Relaxed structures: R-3m Ge4As2Te7(0001) on Fm-3m HfO2(111)

3 cells of Ge4As2Te7(0001) on 4 of HfO2(111), with [1-100] along [10-1]; the film is strained by −0.7% and −0.7% in the plane and +0.9% along its normal. The learned potential PET-MAD placed the film on the substrate, for up to three pairs of terminations. DFT then relaxed up to 6 Å on each side of the interface, with the rest of the substrate held and the rest of the film rigid, and the same atoms of each slab alone.

The interface (6 As, 12 Ge, 28 Hf, 56 O and 21 Te atoms), relaxed in r2SCAN+rVV10:
123
Lattice="7.1247 0 0 -3.5624 6.1702 0 0 0 56" pbc="T T F"
O 0.002 2.056 6.604
O 3.564 2.056 6.604
O -1.779 5.141 6.604
O 1.783 5.141 6.604
Hf 1.778 3.079 7.403
Hf 5.341 3.079 7.403
Hf -0.003 6.164 7.403
Hf 3.559 6.164 7.403
O 1.782 1.027 8.136
O 5.344 1.027 8.136
O 0.001 4.112 8.136
O 3.563 4.112 8.136
O 1.781 3.083 9.537
O 5.344 3.083 9.537
O 0 6.168 9.537
O 3.562 6.168 9.537
Hf 1.775 1.026 10.279
Hf 5.337 1.026 10.279
Hf -0.006 4.111 10.279
Hf 3.556 4.111 10.279
O 0 2.055 11.007
O 3.562 2.055 11.007
O -1.782 5.14 11.007
O 1.781 5.14 11.007
O 1.781 1.028 12.474
O 5.343 1.028 12.474
O 0 4.114 12.474
O 3.562 4.114 12.474
Hf 0 2.057 13.201
Hf 3.562 2.057 13.201
Hf -1.781 5.142 13.201
Hf 1.781 5.142 13.201
O 0 0 13.929
O 3.562 0 13.929
O -1.781 3.085 13.929
O 1.781 3.085 13.929
O 0 2.057 15.383
O 3.562 2.057 15.383
O -1.781 5.142 15.383
O 1.781 5.142 15.383
Hf 0 0 16.11
Hf 3.562 0 16.11
Hf -1.781 3.085 16.11
Hf 1.781 3.085 16.11
O 1.781 1.028 16.837
O 5.343 1.028 16.837
O 0 4.114 16.837
O 3.562 4.114 16.837
O 0 0 18.291
O 3.562 0 18.291
O -1.781 3.085 18.291
O 1.781 3.085 18.291
Hf 1.781 1.028 19.019
Hf 5.343 1.028 19.019
Hf 0 4.114 19.019
Hf 3.562 4.114 19.019
O 0 2.057 19.746
O 3.562 2.057 19.746
O -1.781 5.142 19.746
O 1.781 5.142 19.746
O 1.81 1.038 21.211
O 5.314 1.023 21.228
O 0.01 4.128 21.193
O 3.55 4.093 21.237
Hf 3.558 2.053 21.933
Hf 1.775 5.14 21.946
Hf -0.001 2.059 21.958
Hf -1.777 5.139 21.951
O 0.022 0.021 22.646
O -1.74 3.096 22.677
O 1.731 3.085 22.706
O -0.018 6.138 22.72
O 3.574 2.086 24.041
O -0.03 2.013 24.133
O -1.844 5.123 24.108
O 1.845 5.166 24.078
Hf 3.569 0.009 24.832
Hf 1.792 3.096 24.828
Hf 5.316 3.068 24.821
Hf -3.552 6.16 24.814
O 1.824 1.028 25.587
O 5.262 1.042 25.629
O 0.037 4.141 25.55
O 3.538 4.067 25.648
Te 2.53 2.099 28.649
Te -1.119 4.077 28.642
Te 2.594 6.141 28.573
As -0.003 2.103 30.136
As 3.6 4.178 30.119
As 3.535 0.101 30.227
Te 1.354 0.009 32.028
Te 4.891 2.023 32.023
Te 1.313 4.11 32.053
Ge 5.975 0.056 33.731
Ge 2.413 2.112 33.731
Ge -1.15 4.169 33.731
Te 0.153 2.046 35.524
Te 3.716 4.103 35.524
Te 0.153 6.16 35.524
Ge 1.23 0.057 37.265
Ge 4.792 2.113 37.265
Ge 1.23 4.17 37.265
Te 2.533 2.042 39.033
Te -1.029 4.099 39.033
Te 2.533 6.156 39.033
Ge 3.606 0.059 40.827
Ge 0.044 2.115 40.827
Ge 3.606 4.172 40.827
Te 4.902 2.043 42.537
Te 1.34 4.099 42.537
Te -2.222 6.156 42.537
Ge 5.977 0.063 44.354
Ge 2.415 2.12 44.354
Ge -1.148 4.176 44.354
Te 0.137 2.055 46.024
Te 3.699 4.112 46.024
Te 0.137 6.169 46.024
As 1.224 0.084 47.881
As 4.787 2.141 47.881
As 1.224 4.198 47.881
Te 2.515 2.048 49.43
Te -1.048 4.105 49.43
Te 2.515 6.162 49.43

The strained slab of R-3m Ge4As2Te7(0001) alone (6 As, 12 Ge and 21 Te atoms), relaxed in r2SCAN+rVV10:
39
Lattice="7.1247 0 0 -3.5624 6.1702 0 0 0 34.56" pbc="T T F"
Te 6.076 0.001 6.884
Te 2.514 2.056 6.884
Te -1.05 4.114 6.882
As 3.553 0.068 8.412
As -0.009 2.127 8.412
As 3.553 4.183 8.412
Te 1.326 0.001 10.283
Te 4.889 2.058 10.283
Te 1.327 4.115 10.284
Ge 5.968 0.064 11.976
Ge 2.405 2.121 11.976
Ge -1.157 4.177 11.976
Te 0.146 2.055 13.769
Te 3.709 4.112 13.769
Te 0.146 6.168 13.769
Ge 1.223 0.065 15.511
Ge 4.785 2.122 15.511
Ge 1.223 4.178 15.511
Te 2.526 2.051 17.278
Te -1.036 4.108 17.278
Te 2.526 6.164 17.278
Ge 3.599 0.067 19.073
Ge 0.037 2.124 19.073
Ge 3.599 4.18 19.073
Te 4.895 2.051 20.783
Te 1.333 4.108 20.783
Te -2.23 6.165 20.783
Ge 5.97 0.071 22.599
Ge 2.408 2.128 22.599
Ge -1.155 4.185 22.599
Te 3.692 0.007 24.269
Te 0.13 2.064 24.269
Te 3.692 4.12 24.269
As 1.217 0.093 26.126
As 4.779 2.15 26.126
As 1.217 4.206 26.126
Te 6.07 0 27.676
Te 2.508 2.057 27.676
Te -1.055 4.114 27.676
